Relaxed surfaces of CdZnSn2N4 (I-4)

Miller indices refer to the conventional cell with roughly a = 4.9 Å, c = 9.5 Å. A slab's termination, or an adsorbate's site, needn't be the most stable one. Unless it was free, the lattice is the bulk crystal's, which may come from another functional.

A (110) slab (3 Cd, 12 N, 6 Sn and 3 Zn atoms), relaxed in r2SCAN+rVV10 with the first 8 atoms held:
24
Lattice="5.9301 0 0 -1.9062 5.6154 0 0 0 23.1323" pbc="T T F"
N 3.057 2.068 10.644
Sn 2.965 0 10.754
Zn -0.953 2.808 10.754
N -0.869 4.864 10.864
Sn 0 0 12.481
N -0.099 2.06 12.474
Cd 2.012 2.808 12.481
N 2.041 5.047 12.488
N -0.8 4.887 7.048
N 3.056 2.045 7.386
Zn 2.753 0.115 7.539
Sn 4.85 2.978 7.478
Cd -1.896 5.599 8.924
N 0.047 2.192 9.031
Sn 2.009 2.81 9.002
N 1.936 4.866 9.025
N -0.858 4.885 14.117
Sn 4.969 2.823 14.212
Zn 2.957 0.005 14.261
N 3.059 2.038 14.377
Sn 1.873 3.018 15.751
Cd 5.792 0.096 15.862
N 0.046 2.23 15.901
N 1.904 4.968 15.987

A (110) slab (6 Cd, 24 N, 12 Sn and 6 Zn atoms), relaxed in r2SCAN+rVV10:
48
Lattice="6.9083 0 0 0 9.6406 0 0 0 24.7424" pbc="T T F"
N 2.427 9.424 7.077
N 1.462 3.753 7.424
Sn 1.576 1.755 7.505
Zn 1.746 7.752 7.588
Cd 3.373 4.766 8.64
Sn 0.082 4.752 8.723
N 1.587 6.276 8.74
N 5.272 5.821 8.822
N 5.05 1.256 8.899
Sn 3.442 0.017 9.014
Cd 6.763 9.625 9.192
N 1.767 1.153 9.439
N 0.029 3.559 10.486
Zn 5.218 6.959 10.504
N 3.549 8.212 10.477
Sn 5.183 2.45 10.611
Sn 1.756 7.175 10.62
N 3.43 3.559 10.676
Zn 1.708 2.489 10.843
N 6.884 8.211 10.823
N 5.291 1.26 12.333
Sn 3.485 4.772 12.331
N 1.832 6.005 12.284
Cd 6.873 4.765 12.383
N 5.071 6.08 12.41
Cd 3.49 9.585 12.359
Sn 6.878 9.592 12.411
N 1.623 1.185 12.458
N 3.479 3.39 13.92
Zn 1.746 7.309 13.899
Sn 1.699 2.354 14.122
Sn 5.179 7.27 14.131
N 0.024 8.379 14.067
Zn 5.145 2.138 14.239
N 6.813 3.392 14.265
N 3.426 8.379 14.257
N 1.687 5.973 15.304
Cd 3.6 4.804 15.551
Sn 0.013 4.838 15.728
N 5.313 6.077 15.843
N 5.091 1 15.92
N 1.868 1.455 16.002
Sn 3.372 9.572 16.019
Cd 0.081 9.586 16.102
Zn 1.708 2.932 17.154
Sn 1.878 6.576 17.238
N 1.992 8.573 17.319
N 1.027 4.604 17.666

A (112) slab (4 Cd, 16 N, 8 Sn and 4 Zn atoms), relaxed in r2SCAN+rVV10 with the first 16 atoms held:
32
Lattice="5.9301 0 0 0 6.9083 0 0 0 23.5548" pbc="T T F"
N 4.017 0.007 10.002
N 0.861 1.837 10.009
N 0.869 5.071 9.998
N 3.889 3.447 10.181
Cd 1.906 0 10.749
Zn 4.871 1.727 10.749
Sn 1.906 3.454 10.749
Sn 4.871 5.181 10.749
N 4.788 1.617 12.805
N 2.005 3.461 12.81
N 4.779 5.291 12.817
N 1.877 6.901 12.988
Sn 5.824 0 13.557
Sn 2.859 1.727 13.557
Cd 5.824 3.454 13.557
Zn 2.859 5.181 13.557
N 2.918 1.644 7.326
N 0.001 6.868 7.427
N 0.143 3.499 7.458
N 2.847 5.261 7.561
Cd 3.958 3.466 7.776
Sn 3.953 0.012 7.89
Sn 0.978 1.689 7.881
Zn 0.952 5.203 7.882
N 5.899 0.049 15.647
N 2.682 5.052 15.624
N 2.731 1.834 15.658
N 5.742 3.535 15.875
Zn 0.755 1.83 15.966
Cd 3.767 6.86 16.137
Sn 3.751 3.479 16.422
Sn 0.836 5.288 16.759

A (102) slab (6 Cd, 24 N, 12 Sn and 6 Zn atoms), relaxed in r2SCAN+rVV10 with the first 16 atoms held:
48
Lattice="4.8849 0 0 0 13.7256 0 0 0 23.1744" pbc="T T F"
N 1.294 3.323 10.621
Sn 2.442 1.602 10.733
Sn 2.442 5.033 10.733
Zn 2.442 8.464 10.733
N 1.149 10.068 10.737
Cd 2.442 11.896 10.733
N 1.139 13.716 10.736
N 1.304 6.75 10.838
N 3.736 8.447 12.337
Cd 0 3.294 12.448
Sn 0 6.726 12.448
Sn 0 10.157 12.448
Zn 0 13.589 12.448
N 3.591 1.467 12.453
N 3.581 5.115 12.451
N 3.746 11.874 12.553
N 1.416 6.791 7.104
N 0.998 3.472 7.216
Cd 2.18 1.669 7.345
N 1.213 13.515 7.314
N 1.267 10.226 7.373
Sn 2.235 4.973 7.464
Sn 2.298 8.53 7.5
Zn 2.22 11.947 7.611
N 3.746 11.931 8.895
Sn 0.016 13.668 8.937
Zn 4.868 3.298 8.976
N 3.622 4.954 9.012
Cd 0.015 6.755 8.972
N 3.648 8.576 9.022
Sn 0 10.243 9.015
N 3.715 1.643 9.076
N 1.279 13.556 14.109
Sn 2.449 1.498 14.188
Zn 2.422 5.003 14.155
N 1.172 6.57 14.17
N 1.146 10.207 14.169
Sn 2.452 11.829 14.233
N 1.371 3.282 14.293
Cd 2.456 8.43 14.29
Sn 4.705 3.309 15.624
Sn 4.707 6.732 15.735
Zn 4.609 10.119 15.654
N 3.682 1.621 15.848
N 3.662 5 15.845
Cd 4.711 13.407 15.814
N 3.524 11.664 15.945
N 3.827 8.43 16.108

A (101) slab (3 Cd, 12 N, 6 Sn and 3 Zn atoms), relaxed in r2SCAN+rVV10 with the first 8 atoms held:
24
Lattice="4.8849 0 0 -2.4424 5.4038 0 0 0 26.868" pbc="T T F"
N 1.149 1.464 11.547
Zn 0 5.346 12.052
N -1.139 3.753 12.696
Sn 0 2.092 13.142
N 3.736 0.435 13.579
Sn 2.442 4.242 14.231
N 1.139 2.715 14.745
Cd 2.442 0.988 15.321
N 1.506 3.813 7.351
Zn 2.252 2.244 8.04
N 1.338 0.553 8.365
Sn 0.047 4.308 8.683
N -1.085 2.625 9.225
Sn 0.004 0.98 9.865
N 1.113 4.907 10.411
Cd 2.453 3.199 10.963
N -1.302 4.662 15.905
Zn 0.006 3.139 16.379
N 3.76 1.568 17.027
Sn 2.449 5.328 17.513
N 1.308 3.621 17.933
Sn 2.525 2.062 18.684
N 1.248 0.494 19.057
Cd -0.306 3.944 19.388

A (123) slab (12 Cd, 48 N, 24 Sn and 12 Zn atoms), relaxed in r2SCAN+rVV10 with the first 38 atoms held:
96
Lattice="10.923 0 0 2.1846 11.6574 0 0 0 25.4651" pbc="T T F"
Cd 8.738 2.456 10.803
Cd 9.831 8.285 10.803
N 10.483 1.075 11.048
N 11.576 6.903 11.048
Zn 7.646 5.678 11.255
Zn 8.738 11.506 11.255
N 9.313 4.496 11.526
N 10.405 10.325 11.526
Sn 5.461 3.07 11.707
Sn 6.554 8.899 11.707
N 6.993 1.72 11.998
N 8.086 7.549 11.998
Sn 3.277 0.463 12.158
Sn 4.369 6.292 12.158
N 5.98 4.991 12.254
N 7.072 10.819 12.254
Cd 2.185 3.685 12.61
Cd 3.277 9.513 12.61
N 3.93 2.303 12.855
N 5.022 8.131 12.855
Zn 10.923 1.077 13.062
Zn 12.015 6.906 13.062
N 2.759 5.725 13.333
N 3.851 11.553 13.333
Sn 9.831 4.299 13.513
Sn 10.923 10.127 13.513
N 11.363 2.948 13.805
N 12.455 8.777 13.805
Sn 7.646 1.691 13.965
Sn 8.738 7.52 13.965
N 9.257 0.39 14.06
N 10.349 6.219 14.06
Cd 6.554 4.913 14.417
Cd 7.646 10.741 14.417
N 8.299 3.531 14.662
N 9.391 9.36 14.662
Zn 4.369 2.305 14.868
Zn 5.461 8.134 14.868
N 3.48 9.711 6.242
N 3.926 8.78 6.609
Cd 10.741 0.224 7.404
N 0.593 2.08 7.845
Sn 7.565 0.525 7.872
Zn 9.862 3.137 8.071
Sn 6.411 3.803 8.191
Zn 10.944 8.933 8.223
Sn 7.442 9.714 8.18
N 10.341 5.024 8.403
Sn 8.832 6.325 8.399
N 11.377 10.81 8.389
N 9.147 8.308 8.52
N 8.075 2.449 8.604
Cd 4.514 1.153 9.192
N 7.137 5.601 9.208
Cd 5.491 7.02 9.174
N 8.341 11.385 9.215
Sn 2.045 7.647 9.638
N 4.923 3.253 9.69
N 6.017 9.084 9.692
Sn 1.095 1.822 9.817
Zn 3.342 4.419 9.802
Zn 4.415 10.212 9.861
N 3.652 6.349 10.134
N 2.643 0.481 10.152
N 1.618 3.723 10.419
Sn 10.968 5.06 10.392
N 2.68 9.535 10.406
Sn 12.034 10.894 10.41
N 6.008 1.143 15.13
N 7.095 6.984 15.089
Sn 4.292 11.33 15.337
Sn 3.255 5.553 15.381
N 4.787 4.15 15.638
N 5.884 10.014 15.619
N 2.621 1.646 15.819
Sn 1.002 2.975 15.811
N 3.846 7.445 15.843
Sn 2.236 8.716 15.83
Cd 9.843 0.28 16.406
N 1.715 4.762 16.419
Cd 10.947 6.131 16.424
N 2.798 10.58 16.421
Zn 9.92 9.365 16.724
N 10.306 2.346 16.838
Zn 8.791 3.519 16.776
N 11.425 8.191 16.76
Sn 7.717 6.786 17.072
N 10.131 11.215 17.132
Sn 6.585 1.014 17.177
N 9.093 5.376 17.245
Sn 5.855 4.45 17.408
Sn 6.864 10.043 17.423
Cd 3.4 1.415 17.747
N 7.077 2.891 17.703
N 8.207 8.624 17.753
N 4.989 0.189 18.303

A (110) slab (6 Cd, 24 N, 12 Sn and 6 Zn atoms), relaxed in r2SCAN+rVV10:
48
Lattice="6.9083 0 0 0 9.6406 0 0 0 24.7567" pbc="T T F"
N 5.232 1.285 7.12
Cd 3.475 0.203 7.276
N 1.621 1.161 7.279
Sn 6.821 0.208 7.395
N 6.906 8.15 8.639
Zn 5.181 2.615 8.661
N 3.505 3.578 8.741
Sn 1.777 2.561 8.796
N 6.904 3.557 8.968
N 3.422 8.285 8.977
Sn 5.161 7.235 9.17
Zn 1.697 7.344 9.245
N 5.087 1.211 10.591
N 1.817 1.281 10.584
Sn 0.019 4.728 10.605
Cd 3.435 4.704 10.571
Cd 0.025 0.022 10.675
Sn 3.426 0.022 10.665
N 1.613 6.048 10.704
N 5.291 6.011 10.754
N 3.453 8.315 12.238
Zn 1.738 2.389 12.287
Sn 5.181 2.355 12.306
N 0.007 3.502 12.292
N 3.455 3.495 12.519
Sn 1.727 7.176 12.451
Zn 5.171 7.21 12.47
N 6.902 8.322 12.465
N 1.617 1.19 14.003
N 5.295 1.227 14.053
Sn 3.482 4.842 14.092
Cd 6.883 4.842 14.082
N 1.821 6.031 14.166
N 5.091 6.101 14.172
Cd 3.474 9.525 14.186
Sn 6.889 9.548 14.151
Zn 5.212 2.524 15.511
Sn 1.747 2.415 15.587
N 3.486 3.465 15.779
N 0.004 8.377 15.788
Sn 5.131 7.382 15.961
N 3.404 8.398 16.016
N 0.002 3.33 16.118
Zn 1.728 7.435 16.095
Sn 0.087 5.029 17.362
Cd 3.434 5.023 17.48
N 5.287 5.981 17.477
N 1.676 6.105 17.637
